Relaxed point defects in Te3Be3B7N7 (P-3)

Each is one defect in a periodic cell, named by the atoms that it adds and removes. Nearby atoms may have rearranged, and its site needn't be the most stable one. Unless it was free, the lattice is the bulk crystal's, which may come from another functional.

One interstitial H atom (B84Be36HN84Te36, charge +1), relaxed in r2SCAN+rVV10:
241
Lattice="9.9648 5.7532 0 0 11.5064 0 0 0 27.4564" pbc="T T T"
Te 2.209 3.83 1.78
Te 5.529 5.747 1.778
Te 2.212 7.666 1.78
Te 8.857 7.669 1.782
Te 5.53 9.579 1.78
Te 2.214 11.5 1.778
Te 8.855 11.5 1.78
Te 5.533 13.421 1.779
Te 8.854 15.332 1.778
Be 1.109 1.913 2.742
Be 4.432 3.834 2.739
Be 1.11 5.752 2.739
Be 7.755 5.75 2.739
Be 4.431 7.668 2.741
Be 1.106 9.587 2.738
Be 7.75 9.587 2.739
Be 4.431 11.504 2.739
Be 7.755 13.423 2.74
Be 2.212 3.829 4.292
Be 5.536 5.747 4.289
Be 2.211 7.668 4.29
Be 8.856 7.665 4.294
Be 5.534 9.584 4.292
Be 2.211 11.498 4.292
Be 8.856 11.499 4.291
Be 5.535 13.42 4.288
Be 8.855 15.338 4.292
Te 4.43 3.833 5.247
Te 4.433 7.666 5.246
Te 7.753 13.419 5.248
Te 1.112 1.918 5.254
Te 1.114 5.75 5.25
Te 7.749 5.753 5.255
Te 1.109 9.582 5.251
Te 7.749 9.582 5.254
Te 4.432 11.501 5.25
B 0.473 1.375 8.837
N 3.32 1.922 8.823
B 2.371 3.018 8.835
N 2.845 4.388 8.834
B 4.269 4.661 8.836
B 1.896 5.484 8.837
B 8.539 5.484 8.836
N 4.743 6.031 8.832
B 6.167 6.305 8.833
N 2.371 6.853 8.833
N 9.014 6.853 8.833
B 3.795 7.128 8.836
N 6.641 7.675 8.823
B 1.422 7.949 8.833
B 8.065 7.95 8.835
B 5.692 8.771 8.833
N 6.167 10.141 8.833
B 0.947 10.415 8.836
B 7.591 10.415 8.837
B 5.218 11.237 8.836
N 1.422 11.784 8.833
N 8.065 11.784 8.833
B 2.845 12.058 8.833
B 9.488 12.058 8.834
N 5.693 12.606 8.832
B 7.116 12.881 8.836
N 9.963 13.428 8.823
B 4.744 13.703 8.833
B 9.014 14.525 8.833
N 9.488 15.894 8.832
N 0.947 2.744 8.855
N 5.218 3.565 8.852
B 6.641 3.84 8.853
N 0.472 5.209 8.855
N 7.115 5.209 8.852
N 4.269 8.497 8.852
N 1.897 9.318 8.852
N 8.54 9.318 8.855
B 3.32 9.593 8.853
B 9.963 9.593 8.856
N 3.794 10.962 8.852
N 7.59 14.25 8.852
N 0.477 1.363 12.102
B 0.951 2.732 12.097
N 2.375 3.006 12.101
B 5.222 3.554 12.091
N 0.002 3.828 12.107
B 2.849 4.376 12.095
N 4.273 4.65 12.098
B 0.477 5.198 12.097
B 7.12 5.198 12.091
N 1.9 5.472 12.102
N 8.543 5.472 12.098
B 4.747 6.02 12.091
N 6.171 6.294 12.096
B 2.375 6.842 12.093
B 9.018 6.841 12.095
N 3.798 7.116 12.097
B 0.002 7.664 12.092
B 6.645 7.663 12.092
N 1.426 7.938 12.097
N 8.069 7.938 12.101
B 4.273 8.485 12.09
N 5.696 8.76 12.097
B 1.9 9.307 12.09
B 8.543 9.307 12.097
N 3.324 9.582 12.097
B 6.171 10.129 12.093
N 0.951 10.403 12.097
N 7.594 10.403 12.102
B 3.798 10.951 12.09
N 5.222 11.225 12.097
B 1.426 11.773 12.093
B 8.069 11.773 12.095
N 2.849 12.047 12.097
N 9.492 12.047 12.102
B 5.696 12.595 12.092
N 7.12 12.869 12.098
B 3.324 13.416 12.092
N 4.747 13.691 12.097
B 7.594 14.238 12.091
N 9.018 14.513 12.096
N 6.645 15.335 12.098
B 9.492 15.882 12.091
N 5.218 3.568 15.349
B 6.642 3.842 15.34
B 4.27 4.665 15.344
N 7.116 5.212 15.349
B 8.539 5.485 15.344
N 4.744 6.034 15.349
B 6.167 6.307 15.342
B 3.796 7.13 15.341
B 1.422 7.952 15.343
N 4.269 8.5 15.347
B 5.693 8.774 15.343
N 1.896 9.321 15.346
B 3.32 9.595 15.338
B 0.947 10.417 15.341
N 3.794 10.965 15.347
B 5.218 11.24 15.342
B 2.846 12.061 15.344
N 5.693 12.609 15.349
B 7.115 12.884 15.344
B 4.744 13.705 15.342
N 7.591 14.252 15.349
B 9.014 14.527 15.342
N 9.489 15.896 15.348
B 0.473 1.375 15.355
N 3.32 1.924 15.354
N 0.947 2.746 15.379
B 2.373 3.02 15.356
N 2.846 4.39 15.363
N 0.473 5.211 15.379
B 1.898 5.487 15.356
N 2.371 6.855 15.355
N 9.014 6.855 15.362
N 6.642 7.677 15.354
B 8.064 7.95 15.355
N 8.54 9.321 15.378
B 9.963 9.595 15.362
N 6.167 10.144 15.354
B 7.589 10.419 15.355
N 1.421 11.787 15.354
N 8.065 11.787 15.363
B 9.488 12.063 15.356
N 9.963 13.43 15.354
N 0.482 1.368 18.631
N 2.379 3.008 18.605
B 5.226 3.559 18.595
B 2.858 4.383 18.621
N 4.271 4.655 18.608
B 7.119 5.205 18.595
N 1.903 5.484 18.631
N 8.545 5.485 18.608
B 4.747 6.026 18.59
N 6.17 6.3 18.57
B 9.017 6.843 18.622
B 2.383 6.863 18.591
N 3.801 7.124 18.591
B 0.008 7.687 18.569
B 6.632 7.666 18.571
N 1.428 7.948 18.57
N 8.066 7.946 18.607
B 4.272 8.493 18.586
N 5.696 8.766 18.572
B 1.905 9.317 18.585
N 3.326 9.589 18.599
B 6.158 10.134 18.593
N 0.954 10.41 18.592
N 7.593 10.41 18.63
B 3.802 10.956 18.587
N 5.224 11.232 18.594
B 1.437 11.768 18.593
B 8.068 11.786 18.621
N 2.853 12.053 18.572
N 9.499 12.059 18.606
B 5.7 12.6 18.592
N 7.127 12.874 18.607
B 3.339 13.413 18.571
N 4.753 13.696 18.572
B 7.598 14.248 18.594
N 9.021 14.524 18.57
N 6.648 15.342 18.606
B 9.496 15.893 18.591
B 0.997 2.69 18.684
B 0.5 5.268 18.685
B 8.481 9.302 18.685
N 0.004 3.836 18.971
H 0.005 3.837 20.022
Te 2.211 3.839 22.232
Te 5.534 5.754 22.186
Te 2.213 7.669 22.203
Te 8.857 7.672 22.236
Te 5.535 9.59 22.214
Te 2.212 11.507 22.211
Te 8.854 11.505 22.234
Te 5.536 13.422 22.193
Te 8.854 15.343 22.188
Be 1.117 1.911 23.208
Be 4.449 3.838 23.162
Be 7.746 5.745 23.163
Be 1.114 5.769 23.203
Be 4.432 7.674 23.172
Be 1.109 9.592 23.175
Be 7.741 9.592 23.207
Be 4.43 11.511 23.18
Be 7.745 13.443 23.16
Be 5.53 5.757 24.707
Be 2.216 7.674 24.727
Be 5.531 9.589 24.732
Be 2.214 11.505 24.734
Be 5.531 13.415 24.712
Be 8.863 15.342 24.707
Be 2.203 3.833 24.763
Be 8.865 7.679 24.767
Be 8.858 11.497 24.763
Te 1.113 1.918 25.707
Te 4.439 3.84 25.662
Te 1.11 5.764 25.698
Te 7.747 5.753 25.658
Te 4.436 7.672 25.674
Te 1.101 9.592 25.678
Te 7.749 9.594 25.705
Te 4.435 11.515 25.681
Te 7.751 13.436 25.663

One interstitial H atom (B84Be36HN84Te36, charge -1), loosely relaxed in r2SCAN+rVV10:
241
Lattice="9.9648 5.7532 0 0 11.5064 0 0 0 27.4564" pbc="T T T"
Te 5.578 5.779 1.729
Te 8.909 7.777 1.71
Te 5.434 13.26 1.666
Te 8.856 15.398 1.726
Te 2.317 3.833 1.757
Te 2.193 7.634 1.768
Te 5.517 9.536 1.775
Te 2.175 11.469 1.768
Te 8.794 11.606 1.766
Be 1.148 1.985 2.641
Be 1.044 5.657 2.601
Be 7.819 5.883 2.616
Be 7.776 9.669 2.647
Be 4.403 7.627 2.715
Be 1.079 9.549 2.715
Be 4.37 11.418 2.742
Be 5.239 3.742 2.926
Be 7.272 14.063 2.917
H 6.6 15.25 3.396
Be 2.237 3.817 4.175
Be 8.859 7.678 4.217
Be 8.822 11.521 4.185
Be 5.524 5.711 4.264
Be 2.168 7.599 4.268
Be 5.523 9.509 4.272
Be 2.144 11.461 4.269
Be 5.462 13.294 4.289
Be 8.819 15.312 4.263
Te 1.096 1.908 5.184
Te 4.388 3.773 5.238
Te 1.07 5.695 5.186
Te 7.752 5.767 5.174
Te 4.394 7.614 5.228
Te 1.069 9.536 5.233
Te 7.736 9.577 5.186
Te 4.364 11.405 5.239
Te 7.708 13.365 5.247
B 0.476 1.376 8.826
N 3.323 1.923 8.827
B 2.373 3.02 8.828
B 0.001 3.841 8.847
N 2.848 4.389 8.832
B 4.272 4.662 8.833
B 1.899 5.485 8.827
B 8.542 5.485 8.826
N 4.747 6.032 8.831
B 6.17 6.306 8.824
N 2.374 6.854 8.83
N 9.017 6.854 8.828
B 3.797 7.128 8.828
N 0.001 7.676 8.826
N 6.644 7.676 8.82
B 1.425 7.951 8.827
B 8.069 7.951 8.823
B 5.695 8.773 8.826
N 6.17 10.142 8.832
B 0.95 10.416 8.829
B 7.594 10.416 8.828
B 5.221 11.238 8.834
N 1.425 11.785 8.831
N 8.068 11.785 8.834
B 2.848 12.06 8.831
B 9.492 12.059 8.829
N 5.695 12.608 8.837
B 7.12 12.883 8.835
B 4.747 13.705 8.836
B 9.016 14.526 8.832
N 9.491 15.895 8.832
N 0.95 2.745 8.852
N 5.221 3.567 8.867
B 6.644 3.841 8.856
N 0.475 5.21 8.857
N 7.119 5.21 8.851
N 4.272 8.498 8.852
N 1.9 9.32 8.854
N 8.543 9.32 8.851
B 3.323 9.594 8.851
N 3.797 10.963 8.86
N 7.594 14.252 8.866
N 0.478 1.365 12.099
B 0.952 2.734 12.094
N 2.376 3.008 12.099
B 5.223 3.556 12.095
N 0.003 3.83 12.101
B 2.85 4.378 12.094
N 4.274 4.652 12.101
B 0.478 5.2 12.094
B 7.121 5.2 12.094
N 1.901 5.474 12.1
N 8.544 5.474 12.099
B 4.748 6.022 12.094
N 6.172 6.296 12.099
B 2.376 6.843 12.094
B 9.019 6.843 12.093
N 3.799 7.118 12.099
B 0.003 7.665 12.094
B 6.646 7.665 12.092
N 1.427 7.94 12.099
N 8.07 7.939 12.098
B 4.274 8.487 12.094
N 5.698 8.762 12.098
B 1.901 9.309 12.094
B 8.545 9.309 12.093
N 3.325 9.583 12.101
B 6.172 10.131 12.094
N 0.952 10.405 12.1
N 7.596 10.405 12.1
B 3.799 10.953 12.094
N 5.223 11.227 12.1
B 1.427 11.775 12.094
B 8.07 11.775 12.095
N 2.85 12.049 12.099
N 9.493 12.049 12.1
B 5.698 12.597 12.095
N 7.121 12.871 12.101
B 3.325 13.419 12.094
N 4.748 13.693 12.101
B 7.595 14.24 12.095
N 9.019 14.515 12.1
N 6.646 15.337 12.102
B 9.494 15.884 12.094
N 6.642 7.677 15.35
B 0.474 1.377 15.353
N 3.321 1.924 15.351
N 0.948 2.746 15.353
B 2.372 3.02 15.353
N 5.219 3.568 15.353
B -0.001 3.842 15.354
B 6.642 3.843 15.354
N 2.846 4.39 15.352
B 4.27 4.664 15.353
N 0.474 5.212 15.353
N 7.117 5.212 15.352
B 1.897 5.486 15.353
B 8.54 5.486 15.352
N 4.744 6.034 15.352
B 6.168 6.308 15.352
N 2.372 6.856 15.352
N 9.015 6.856 15.351
B 3.795 7.13 15.353
N -0.001 7.678 15.35
B 1.423 7.952 15.353
B 8.066 7.952 15.352
N 4.27 8.499 15.352
B 5.693 8.774 15.352
N 1.897 9.321 15.352
N 8.54 9.321 15.352
B 3.321 9.596 15.353
N 6.168 10.143 15.351
B 0.948 10.418 15.353
B 7.591 10.418 15.353
N 3.795 10.965 15.352
B 5.219 11.239 15.353
N 1.423 11.787 15.351
N 8.066 11.787 15.352
B 2.846 12.061 15.353
B 9.49 12.061 15.353
N 5.693 12.609 15.352
B 7.117 12.883 15.354
B 4.744 13.705 15.353
N 7.591 14.252 15.353
B 9.015 14.527 15.353
N 9.489 15.896 15.351
N 0.476 1.369 18.618
B 0.951 2.738 18.62
N 2.375 3.012 18.598
B 5.221 3.56 18.618
N 0.002 3.834 18.629
B 2.849 4.382 18.618
N 4.272 4.656 18.619
B 0.476 5.204 18.621
B 7.119 5.204 18.618
N 1.9 5.478 18.621
N 8.543 5.478 18.618
B 4.747 6.026 18.616
N 6.171 6.3 18.595
B 2.374 6.848 18.617
B 9.017 6.848 18.616
N 3.798 7.122 18.618
B 0.002 7.669 18.597
B 6.645 7.669 18.595
N 1.425 7.944 18.596
N 8.068 7.944 18.596
B 4.273 8.491 18.617
N 5.696 8.765 18.594
B 1.899 9.313 18.617
B 8.543 9.313 18.619
N 3.323 9.587 18.626
B 6.17 10.135 18.615
N 0.951 10.409 18.618
N 7.594 10.409 18.62
B 3.798 10.957 18.617
N 5.221 11.231 18.618
B 1.426 11.779 18.615
B 8.069 11.779 18.618
N 2.849 12.053 18.595
N 9.492 12.054 18.599
B 5.696 12.601 18.616
N 7.12 12.875 18.619
B 3.323 13.423 18.597
N 4.747 13.697 18.596
B 7.595 14.244 18.618
N 9.018 14.519 18.595
N 6.645 15.341 18.627
B 9.492 15.888 18.615
Te 2.214 3.839 22.223
Te 5.536 5.748 22.215
Te 2.214 7.667 22.219
Te 8.861 7.671 22.212
Te 5.537 9.587 22.201
Te 2.208 11.506 22.203
Te 8.86 11.508 22.225
Te 5.54 13.427 22.216
Te 8.854 15.341 22.22
Be 1.11 1.923 23.193
Be 4.43 3.84 23.195
Be 1.108 5.758 23.208
Be 7.753 5.761 23.181
Be 4.432 7.676 23.18
Be 1.108 9.594 23.18
Be 7.75 9.594 23.192
Be 4.428 11.509 23.172
Be 7.751 13.429 23.199
Be 2.215 3.841 24.748
Be 5.535 5.75 24.731
Be 2.211 7.664 24.736
Be 8.861 7.677 24.734
Be 5.538 9.587 24.722
Be 2.208 11.506 24.722
Be 8.858 11.51 24.749
Be 5.538 13.426 24.733
Be 8.855 15.342 24.733
Te 1.114 1.927 25.696
Te 4.433 3.842 25.698
Te 1.107 5.758 25.712
Te 7.751 5.759 25.682
Te 4.428 7.674 25.683
Te 1.105 9.59 25.682
Te 7.751 9.598 25.698
Te 4.427 11.509 25.676
Te 7.751 13.435 25.699

One interstitial H atom (B84Be36HN84Te36, atomic moments summing to 0.7 μB), relaxed in r2SCAN+rVV10:
241
Lattice="9.9648 5.7532 0 0 11.5064 0 0 0 27.4564" pbc="T T T"
Te 5.455 5.824 1.619
Te 2.151 3.815 1.747
Te 8.821 7.616 1.808
Te 2.187 7.676 1.773
Te 5.527 9.605 1.764
Te 2.208 11.509 1.798
Te 8.835 11.47 1.766
Te 5.522 13.452 1.78
Te 8.892 15.3 1.765
Be 4.386 3.879 2.707
Be 1.08 5.749 2.736
Be 4.419 7.664 2.734
Be 7.745 13.402 2.747
Be 1.059 1.891 2.772
Be 7.736 9.538 2.755
Be 1.116 9.582 2.794
Be 4.429 11.514 2.762
Be 7.412 5.187 2.945
H 6.548 4.21 3.557
Be 5.751 5.375 4.137
Be 2.2 3.855 4.234
Be 2.297 7.675 4.293
Be 8.906 7.722 4.256
Be 5.556 9.54 4.275
Be 2.251 11.521 4.307
Be 8.86 11.545 4.272
Be 5.538 13.409 4.284
Be 8.944 15.389 4.331
Te 1.118 5.772 5.234
Te 4.529 7.553 5.174
Te 7.763 13.465 5.247
Te 1.148 1.945 5.262
Te 4.367 3.777 5.251
Te 7.883 5.84 5.304
Te 1.181 9.583 5.285
Te 7.774 9.624 5.253
Te 4.471 11.469 5.26
B 0.473 1.374 8.845
N 3.321 1.921 8.822
B 2.371 3.018 8.836
N 5.219 3.565 8.846
N 2.846 4.387 8.83
B 4.27 4.662 8.833
N 0.473 5.209 8.849
B 1.897 5.483 8.833
B 8.54 5.483 8.845
N 4.745 6.031 8.827
B 6.168 6.305 8.834
N 2.372 6.853 8.825
N 9.015 6.853 8.843
B 3.796 7.127 8.828
N -0.001 7.675 8.82
N 6.643 7.675 8.823
B 1.423 7.949 8.832
B 8.066 7.949 8.84
N 4.27 8.497 8.843
B 5.693 8.771 8.829
N 6.168 10.14 8.829
B 0.948 10.415 8.842
B 7.591 10.415 8.837
N 3.795 10.962 8.849
B 5.219 11.236 8.834
N 1.423 11.784 8.836
N 8.066 11.784 8.83
B 2.846 12.058 8.835
B 9.49 12.058 8.832
N 5.693 12.606 8.828
B 7.117 12.881 8.834
B 4.745 13.703 8.832
B 9.015 14.525 8.835
N 9.49 15.894 8.837
N 0.948 2.744 8.857
B 6.643 3.84 8.854
N 7.117 5.209 8.86
N 1.898 9.318 8.854
N 8.541 9.319 8.855
B 3.321 9.592 8.85
B 9.964 9.593 8.857
N 7.591 14.25 8.85
N 0.477 1.363 12.1
B 0.952 2.733 12.098
N 2.375 3.007 12.098
B 5.222 3.555 12.097
N 0.002 3.829 12.1
B 2.85 4.377 12.097
N 4.273 4.651 12.098
B 0.477 5.198 12.097
B 7.12 5.198 12.098
N 1.901 5.473 12.097
N 8.544 5.473 12.1
B 4.748 6.02 12.097
N 6.171 6.295 12.098
B 2.375 6.842 12.096
B 9.018 6.842 12.099
N 3.799 7.117 12.097
B 0.003 7.664 12.097
B 6.646 7.664 12.097
N 1.426 7.938 12.097
N 8.069 7.938 12.099
B 4.273 8.486 12.096
N 5.697 8.76 12.097
B 1.901 9.308 12.097
B 8.544 9.308 12.098
N 3.324 9.582 12.099
B 6.171 10.13 12.097
N 0.952 10.404 12.099
N 7.595 10.404 12.098
B 3.799 10.951 12.097
N 5.222 11.226 12.098
B 1.426 11.773 12.098
B 8.069 11.773 12.097
N 2.85 12.048 12.098
N 9.493 12.048 12.097
B 5.697 12.595 12.097
N 7.12 12.87 12.098
B 3.324 13.417 12.097
N 4.748 13.691 12.097
B 7.595 14.239 12.098
N 9.019 14.513 12.098
N 6.646 15.335 12.1
B 9.493 15.883 12.098
B 0.473 1.378 15.358
N 3.32 1.926 15.355
N 0.947 2.748 15.358
B 2.371 3.022 15.357
N 5.218 3.57 15.357
B 6.641 3.844 15.358
N 2.845 4.391 15.356
B 4.269 4.666 15.357
N 0.473 5.213 15.357
N 7.116 5.213 15.358
B 1.896 5.488 15.357
B 8.54 5.488 15.358
N 4.743 6.035 15.356
B 6.167 6.31 15.357
N 2.371 6.857 15.356
N 9.014 6.857 15.358
B 3.794 7.131 15.357
N 6.641 7.679 15.355
B 1.422 7.953 15.357
B 8.065 7.953 15.358
N 4.269 8.501 15.357
B 5.692 8.775 15.357
N 1.896 9.323 15.357
N 8.54 9.323 15.358
B 3.32 9.597 15.357
B 9.963 9.597 15.358
N 6.167 10.145 15.356
B 0.947 10.419 15.357
B 7.59 10.419 15.357
N 3.794 10.967 15.357
B 5.218 11.241 15.357
N 1.422 11.788 15.357
N 8.065 11.788 15.357
B 2.845 12.063 15.357
B 9.489 12.063 15.357
N 5.692 12.61 15.356
B 7.116 12.885 15.357
N 9.963 13.432 15.355
B 4.743 13.707 15.357
N 7.59 14.254 15.357
B 9.014 14.528 15.357
N 9.488 15.898 15.357
N 0.476 1.369 18.626
B 0.951 2.738 18.623
N 2.374 3.012 18.606
B 5.22 3.56 18.622
N 0.001 3.835 18.636
B 2.848 4.382 18.62
N 4.272 4.656 18.625
B 0.475 5.204 18.623
B 7.119 5.204 18.623
N 1.899 5.478 18.625
N 8.542 5.478 18.626
B 4.746 6.026 18.619
N 6.17 6.3 18.605
B 2.373 6.848 18.618
B 9.017 6.848 18.621
N 3.797 7.122 18.624
B 0.001 7.67 18.602
B 6.644 7.669 18.602
N 1.424 7.944 18.603
N 8.067 7.944 18.606
B 4.272 8.491 18.622
N 5.695 8.766 18.605
B 1.899 9.313 18.621
B 8.542 9.313 18.623
N 3.323 9.588 18.634
B 6.17 10.135 18.62
N 0.95 10.41 18.625
N 7.593 10.409 18.626
B 3.797 10.957 18.622
N 5.221 11.231 18.625
B 1.425 11.779 18.62
B 8.068 11.779 18.62
N 2.848 12.054 18.606
N 9.492 12.054 18.606
B 5.695 12.601 18.62
N 7.119 12.875 18.625
B 3.323 13.423 18.603
N 4.746 13.697 18.605
B 7.594 14.244 18.623
N 9.017 14.519 18.605
N 6.644 15.341 18.635
B 9.491 15.888 18.62
Te 2.206 3.843 22.208
Te 5.528 5.755 22.204
Te 2.205 7.675 22.198
Te 8.853 7.673 22.208
Te 5.529 9.596 22.198
Te 2.206 11.509 22.206
Te 8.853 11.51 22.211
Te 5.532 13.431 22.208
Te 8.849 15.349 22.204
Be 1.103 1.928 23.175
Be 4.422 3.845 23.168
Be 1.102 5.764 23.167
Be 7.744 5.765 23.173
Be 4.423 7.686 23.158
Be 1.1 9.599 23.163
Be 7.743 9.598 23.173
Be 4.424 11.518 23.169
Be 7.747 13.434 23.171
Be 2.207 3.846 24.717
Be 5.53 5.763 24.712
Be 2.209 7.68 24.705
Be 8.851 7.68 24.72
Be 5.532 9.603 24.709
Be 2.209 11.517 24.716
Be 8.851 11.514 24.721
Be 5.531 13.432 24.717
Be 8.85 15.355 24.714
Te 1.103 1.933 25.684
Te 4.424 3.849 25.675
Te 1.103 5.772 25.675
Te 7.743 5.767 25.681
Te 4.422 7.689 25.664
Te 1.106 9.601 25.671
Te 7.744 9.604 25.685
Te 4.423 11.521 25.679
Te 7.747 13.439 25.678
